Relaxed structures: Ibam V6Si5(110) on Fm-3m Pt(111)

2 cells of V6Si5(110) on 12 of Pt(111), with [001] along [1-21]; the film is strained by +0.6% and −4.4% in the plane and +1.7% along its normal. The learned potential PET-MAD placed the film on the substrate, for up to three pairs of terminations. DFT then relaxed up to 6 Å on each side of the interface, with the rest of the substrate held and the rest of the film rigid, and the same atoms of each slab alone.

The interface (72 Pt, 40 Si and 48 V atoms), relaxed in r2SCAN+rVV10:
160
Lattice="0 4.8199 0 -16.6965 0 0 0 0 40.32" pbc="T T F"
Pt -15.303 0.808 7.038
Pt -12.521 0.808 7.038
Pt -9.738 0.808 7.038
Pt -6.955 0.808 7.038
Pt -4.172 0.808 7.038
Pt -1.39 0.808 7.038
Pt -16.695 3.218 7.038
Pt -13.912 3.218 7.038
Pt -11.129 3.218 7.038
Pt -8.346 3.218 7.038
Pt -5.564 3.218 7.038
Pt -2.781 3.218 7.038
Pt -13.913 1.607 9.33
Pt -11.13 1.607 9.33
Pt -8.347 1.607 9.33
Pt -5.565 1.607 9.33
Pt -2.782 1.607 9.33
Pt 0.001 1.607 9.33
Pt -15.304 4.017 9.33
Pt -12.521 4.017 9.33
Pt -9.739 4.017 9.33
Pt -6.956 4.017 9.33
Pt -4.173 4.017 9.33
Pt -1.391 4.017 9.33
Pt -13.914 0 11.581
Pt -11.131 0 11.581
Pt -8.348 0 11.581
Pt -5.566 0 11.581
Pt -2.783 0 11.581
Pt 0 0 11.581
Pt -15.305 2.41 11.581
Pt -12.522 2.41 11.581
Pt -9.74 2.41 11.581
Pt -6.957 2.41 11.581
Pt -4.174 2.41 11.581
Pt -1.391 2.41 11.581
Pt -15.304 0.806 13.815
Pt -12.488 0.809 13.8
Pt -4.206 0.819 13.807
Pt -1.409 0.795 13.821
Pt -13.901 3.213 13.814
Pt -11.081 3.202 13.834
Pt -2.8 3.226 13.809
Pt -0.021 3.199 13.815
Pt -9.696 0.754 13.854
Pt -6.974 0.766 13.885
Pt -8.337 3.163 13.904
Pt -5.596 3.208 13.851
Pt -15.342 3.982 16.027
Pt -12.482 4.011 16.028
Pt -13.927 1.606 16.074
Pt -11.055 1.565 16.067
Pt -5.586 1.602 16.125
Pt -2.786 1.66 16.055
Pt -0.01 1.653 16.096
Pt -1.405 4.017 16.099
Pt -4.196 4.069 16.065
Pt -9.681 3.961 16.241
Pt -6.955 4.017 16.249
Pt -8.356 1.551 16.253
Pt -12.371 2.366 18.236
Pt -14.027 4.668 18.195
Pt -16.692 0.16 18.26
Pt -2.771 0.158 18.317
Pt -4.173 2.525 18.323
Pt -6.96 2.339 18.445
Pt -11.073 4.761 18.458
Pt -5.468 0.078 18.688
Pt -9.636 2.261 18.777
Pt -1.526 2.589 18.771
Pt -8.238 4.723 18.849
Pt -15.606 2.667 19.279
Si -13.677 1.376 19.883
Si -1.274 0.433 20.216
Si -5.564 2.91 20.234
V -12.885 3.882 20.309
V -3.434 1.557 20.609
Si -10.417 3.662 20.556
V -3.358 3.945 20.614
V -15.637 0.137 20.683
V -11.422 1.413 20.671
V -7.933 2.923 20.753
V -6.157 0.44 21.163
V -0.735 2.797 21.244
V -9.09 0.66 21.334
V -14.505 2.784 21.587
Si -12.271 2.835 22.641
V -13.591 0.39 22.676
Si -4.05 0.378 22.658
V -5.304 2.823 22.668
Si -2.717 2.779 22.747
Si -11.003 0.39 22.819
V -1.557 0.369 22.779
Si -7.632 4.093 22.847
Si -16.031 1.528 22.859
Si -7.568 1.688 22.851
Si -16.039 3.999 22.933
V -9.795 2.832 23.082
V -5.918 0.421 24.126
V -14.23 2.788 24.131
V -9.149 0.452 24.556
V -0.858 2.793 24.591
V -3.426 1.604 24.816
V -11.769 4.023 24.815
V -3.413 4.016 24.816
V -11.769 1.614 24.857
V -16.032 0.404 25
V -7.668 2.844 24.979
Si -13.768 0.394 25.213
Si -5.413 2.827 25.212
Si -1.515 0.419 25.693
Si -9.863 2.829 25.693
Si -7.201 0.414 26.067
Si -15.549 2.824 26.067
Si -4.876 0.408 26.387
Si -13.224 2.818 26.387
Si -10.562 0.399 26.762
Si -2.214 2.809 26.762
Si -14.995 0.424 27.251
Si -6.647 2.834 27.251
V -12.746 0.404 27.502
V -4.398 2.814 27.502
V -8.649 1.625 27.564
V -0.297 1.624 27.568
V -8.645 4.034 27.568
V -0.301 4.035 27.564
V -2.921 0.407 27.892
V -11.269 2.817 27.892
V -6.146 0.414 28.324
V -14.495 2.824 28.324
V -10.589 0.41 29.565
Si -1.02 0.415 29.561
Si -12.842 1.612 29.645
Si -4.493 1.618 29.648
Si -9.369 2.825 29.561
V -2.241 2.82 29.565
Si -12.841 4.028 29.648
Si -4.494 4.022 29.645
V -15.145 0.412 29.691
Si -8.06 0.416 29.693
Si -16.409 2.826 29.693
V -6.797 2.822 29.691
V -2.881 0.41 31.018
V -11.23 2.82 31.018
V -6.091 0.409 31.309
V -14.44 2.819 31.309
V -8.775 1.645 31.673
V -0.423 1.595 31.674
V -8.771 4.005 31.674
V -0.427 4.055 31.673
V -12.908 0.415 31.772
V -4.56 2.825 31.772
Si -15.142 0.407 32.208
Si -6.794 2.817 32.208
Si -10.705 0.412 32.33
Si -2.357 2.821 32.33
Si -4.213 0.409 32.995
Si -12.561 2.819 32.995
Si -1.882 0.414 33.324
Si -10.23 2.825 33.324

The strained slab of Ibam V6Si5(110) alone (40 Si and 48 V atoms), relaxed in r2SCAN+rVV10:
88
Lattice="0 4.8199 0 -16.6965 0 0 0 0 26.88" pbc="T T F"
Si -13.639 0.408 6.761
Si -5.291 2.817 6.761
Si -1.357 0.406 6.905
Si -9.705 2.82 6.905
V -15.824 0.405 7.463
V -11.672 1.589 7.518
V -3.325 1.634 7.518
V -7.476 2.817 7.463
V -11.674 4.045 7.52
V -3.325 3.998 7.519
V -5.981 0.407 7.939
V -14.329 2.818 7.939
V -9.156 0.409 7.962
V -0.808 2.817 7.962
V -13.612 0.405 9.405
V -5.264 2.817 9.405
Si -4.008 0.406 9.477
Si -15.949 1.62 9.514
Si -7.6 1.605 9.515
Si -12.356 2.814 9.477
Si -15.949 4.014 9.515
Si -7.601 4.03 9.514
Si -10.998 0.408 9.579
V -1.5 0.407 9.642
V -9.849 2.817 9.641
Si -2.65 2.816 9.579
V -5.926 0.407 10.851
V -14.274 2.816 10.851
V -9.136 0.408 11.266
V -0.787 2.818 11.266
V -11.764 1.604 11.599
V -3.419 1.617 11.597
V -11.767 4.027 11.597
V -3.416 4.014 11.599
V -16.021 0.41 11.667
V -7.672 2.82 11.667
Si -13.771 0.406 11.942
Si -5.422 2.816 11.942
Si -1.511 0.415 12.417
Si -9.859 2.825 12.417
Si -7.196 0.41 12.791
Si -15.545 2.82 12.791
Si -4.872 0.404 13.111
Si -13.22 2.814 13.111
Si -10.558 0.396 13.486
Si -2.21 2.805 13.486
Si -14.991 0.42 13.975
Si -6.643 2.83 13.975
V -12.742 0.4 14.226
V -4.394 2.81 14.226
V -8.645 1.622 14.288
V -0.293 1.62 14.292
V -8.641 4.03 14.292
V -0.296 4.032 14.288
V -2.917 0.403 14.616
V -11.265 2.813 14.616
V -6.142 0.41 15.048
V -14.491 2.82 15.048
V -10.585 0.406 16.289
Si -1.016 0.411 16.285
Si -9.364 2.821 16.285
V -2.237 2.816 16.289
V -15.141 0.409 16.415
Si -8.056 0.413 16.417
Si -12.838 1.608 16.369
Si -4.489 1.614 16.372
Si -16.404 2.823 16.417
V -6.792 2.818 16.415
Si -12.837 4.024 16.372
Si -4.49 4.018 16.369
V -2.877 0.406 17.742
V -11.226 2.816 17.742
V -6.087 0.405 18.033
V -14.435 2.815 18.033
V -8.771 1.641 18.397
V -0.419 1.591 18.398
V -8.767 4.002 18.398
V -0.423 4.051 18.397
V -12.904 0.411 18.496
V -4.556 2.821 18.496
Si -15.138 0.404 18.932
Si -6.79 2.814 18.932
Si -10.701 0.408 19.053
Si -2.352 2.818 19.053
Si -4.208 0.406 19.719
Si -12.557 2.815 19.719
Si -1.878 0.411 20.048
Si -10.226 2.821 20.048

The interface (72 Pt, 40 Si and 48 V atoms), relaxed in r2SCAN+rVV10:
160
Lattice="0 4.8199 0 -16.6965 0 0 0 0 40.32" pbc="T T F"
Pt -15.303 0.808 7.197
Pt -12.521 0.808 7.197
Pt -9.738 0.808 7.197
Pt -6.955 0.808 7.197
Pt -4.172 0.808 7.197
Pt -1.39 0.808 7.197
Pt -16.695 3.218 7.197
Pt -13.912 3.218 7.197
Pt -11.129 3.218 7.197
Pt -8.346 3.218 7.197
Pt -5.564 3.218 7.197
Pt -2.781 3.218 7.197
Pt -13.913 1.607 9.488
Pt -11.13 1.607 9.488
Pt -8.347 1.607 9.488
Pt -5.565 1.607 9.488
Pt -2.782 1.607 9.488
Pt 0.001 1.607 9.488
Pt -15.304 4.017 9.488
Pt -12.521 4.017 9.488
Pt -9.739 4.017 9.488
Pt -6.956 4.017 9.488
Pt -4.173 4.017 9.488
Pt -1.391 4.017 9.488
Pt -13.914 0 11.74
Pt -11.131 0 11.74
Pt -8.348 0 11.74
Pt -5.566 0 11.74
Pt -2.783 0 11.74
Pt 0 0 11.74
Pt -15.305 2.41 11.74
Pt -12.522 2.41 11.74
Pt -9.74 2.41 11.74
Pt -6.957 2.41 11.74
Pt -4.174 2.41 11.74
Pt -1.391 2.41 11.74
Pt -9.709 0.799 13.949
Pt -11.143 3.244 13.95
Pt -6.963 0.772 14.004
Pt -4.145 0.806 13.965
Pt -1.329 0.785 14.021
Pt -12.546 0.853 13.957
Pt -13.942 3.223 14.011
Pt -8.335 3.167 13.991
Pt -5.551 3.208 13.959
Pt -2.731 3.214 13.978
Pt -15.296 0.761 14.081
Pt -16.652 3.181 14.054
Pt -11.005 1.602 16.136
Pt -5.577 1.597 16.192
Pt -2.734 1.56 16.215
Pt -4.209 3.98 16.196
Pt -12.538 4.142 16.173
Pt -9.708 4.068 16.195
Pt -13.931 1.621 16.311
Pt -7.004 3.946 16.269
Pt -1.292 3.944 16.304
Pt -16.652 1.542 16.404
Pt -8.29 1.573 16.419
Pt -15.264 3.996 16.58
Pt -12.24 2.552 18.183
Pt -6.204 0.336 18.445
Pt -2.837 4.643 18.396
Pt -4.187 2.152 18.523
Pt -9.497 2.857 18.5
Pt -11.166 0.147 18.679
Pt -15.339 1.935 18.747
Pt -1.439 2.165 18.651
Pt -6.803 2.753 19.043
Pt -14.093 4.326 19.111
Si -4.767 4.013 19.835
Pt -8.6 0.741 19.907
Si -13.296 1.625 19.93
Pt -0.11 4.592 19.875
Si -10.779 1.887 20.235
Si -2.287 3.622 20.376
Si -0.111 2.121 20.642
Si -8.425 3.382 20.629
Si -4.409 1.56 20.959
Si -12.726 4.218 21.066
V -6.533 0.358 21.446
V -2.152 1.338 21.502
V -14.8 2.996 21.524
V -10.472 4.27 21.506
V -14.909 0.597 21.56
V -6.364 2.775 21.66
V -12.265 1.811 22.135
V -3.922 3.934 22.133
V -9.162 1.719 22.265
V -0.785 3.979 22.311
V -0.052 1.7 23.486
V -8.375 3.992 23.512
Si -7.099 1.552 23.598
Si -15.431 4.12 23.605
Si -2.41 0.37 23.716
Si -10.75 0.509 23.693
V -4.631 1.603 23.722
Si -14.159 1.724 23.672
Si -2.412 2.754 23.661
Si -10.753 2.941 23.669
V -12.984 4.129 23.687
Si -5.798 4.07 23.691
V -9.028 1.689 24.98
V -0.682 4.025 24.98
V -12.28 1.685 25.426
V -3.927 4.019 25.437
V -14.887 0.456 25.744
V -6.541 0.453 25.741
V -14.889 2.863 25.741
V -6.539 2.866 25.744
V -2.439 1.643 25.806
V -10.787 4.053 25.806
Si -0.191 1.667 26.058
Si -8.539 4.077 26.058
Si -4.624 1.641 26.547
Si -12.972 4.051 26.547
Si -10.309 1.646 26.921
Si -1.961 4.056 26.921
Si -7.984 1.652 27.242
Si -16.333 4.062 27.242
Si -13.671 1.66 27.617
Si -5.322 4.07 27.617
Si -1.409 1.651 28.088
Si -9.758 4.061 28.088
V -15.854 1.652 28.347
V -7.506 4.062 28.347
V -11.769 0.436 28.405
V -3.415 0.45 28.407
V -3.421 2.846 28.405
V -11.763 2.86 28.407
V -6.038 1.655 28.74
V -14.386 4.065 28.74
V -9.247 1.652 29.169
V -0.898 4.062 29.169
V -13.685 1.654 30.404
Si -4.184 1.65 30.417
Si -12.532 4.06 30.417
V -5.337 4.064 30.404
Si -15.92 0.435 30.48
Si -7.569 0.462 30.481
Si -11.173 1.649 30.501
Si -7.572 2.845 30.48
Si -15.918 2.872 30.481
Si -2.825 4.058 30.501
V -1.556 1.654 30.597
V -9.905 4.064 30.597
V -9.206 1.654 32.042
V -6.012 1.659 32.04
V -14.36 4.069 32.04
V -0.858 4.064 32.042
V -11.812 0.412 32.466
V -3.454 0.477 32.466
V -15.985 1.648 32.51
V -3.464 2.822 32.466
V -11.803 2.887 32.466
V -7.637 4.058 32.51
Si -13.768 1.659 33.075
Si -5.419 4.069 33.075
Si -1.479 1.659 33.191
Si -9.827 4.069 33.191

The strained slab of Ibam V6Si5(110) alone (40 Si and 48 V atoms), relaxed in r2SCAN+rVV10:
88
Lattice="0 4.8199 0 -16.6965 0 0 0 0 26.88" pbc="T T F"
Si -13.227 1.655 6.82
Si -4.879 4.082 6.82
Si -10.914 1.728 7.128
Si -2.565 4.067 7.128
Si -4.426 1.672 7.777
Si -12.774 4.066 7.775
Si -0.005 1.662 7.875
Si -8.354 4.081 7.874
V -2.223 1.668 8.356
V -10.572 4.098 8.356
V -6.366 0.44 8.459
V -14.712 0.487 8.46
V -14.716 2.844 8.459
V -6.366 2.903 8.46
V -9.046 1.668 8.831
V -0.697 4.075 8.831
V -12.247 1.665 9.13
V -3.899 4.077 9.13
V -16.668 1.667 10.412
Si -7.065 1.673 10.44
Si -15.413 4.079 10.44
V -8.32 4.081 10.412
Si -10.635 0.459 10.508
Si -2.288 0.469 10.5
V -4.553 1.67 10.525
Si -10.636 2.883 10.497
Si -2.286 2.865 10.505
V -12.902 4.077 10.524
Si -14.116 1.669 10.585
Si -5.768 4.082 10.585
V -8.969 1.676 11.831
V -0.621 4.082 11.831
V -12.219 1.668 12.273
V -3.871 4.077 12.273
V -14.832 0.472 12.597
V -6.486 0.469 12.593
V -14.834 2.878 12.593
V -6.484 2.881 12.597
V -2.384 1.658 12.659
V -10.732 4.068 12.659
Si -0.136 1.682 12.911
Si -8.485 4.092 12.911
Si -4.569 1.656 13.4
Si -12.917 4.066 13.4
Si -10.255 1.661 13.774
Si -1.906 4.071 13.774
Si -7.93 1.667 14.094
Si -16.278 4.077 14.094
Si -13.616 1.676 14.47
Si -5.268 4.086 14.47
Si -1.355 1.667 14.941
Si -9.703 4.077 14.941
V -15.799 1.668 15.199
V -7.451 4.078 15.199
V -11.714 0.452 15.257
V -3.36 0.465 15.26
V -11.708 2.875 15.26
V -3.366 2.861 15.257
V -5.983 1.67 15.593
V -14.331 4.08 15.593
V -9.192 1.667 16.022
V -0.844 4.077 16.022
Si -15.865 0.451 17.332
Si -7.515 0.478 17.334
V -13.631 1.669 17.257
Si -4.129 1.665 17.269
Si -15.863 2.888 17.334
Si -7.517 2.861 17.332
Si -12.477 4.075 17.269
V -5.282 4.079 17.257
Si -11.118 1.664 17.353
V -1.502 1.669 17.45
V -9.85 4.079 17.45
Si -2.77 4.074 17.353
V -9.151 1.669 18.895
V -5.957 1.675 18.893
V -14.305 4.085 18.893
V -0.803 4.079 18.895
V -11.757 0.427 19.319
V -3.4 0.493 19.319
V -3.409 2.837 19.319
V -11.748 2.902 19.319
V -15.931 1.664 19.362
V -7.582 4.074 19.362
Si -13.713 1.675 19.927
Si -5.365 4.085 19.927
Si -1.424 1.674 20.044
Si -9.773 4.084 20.044
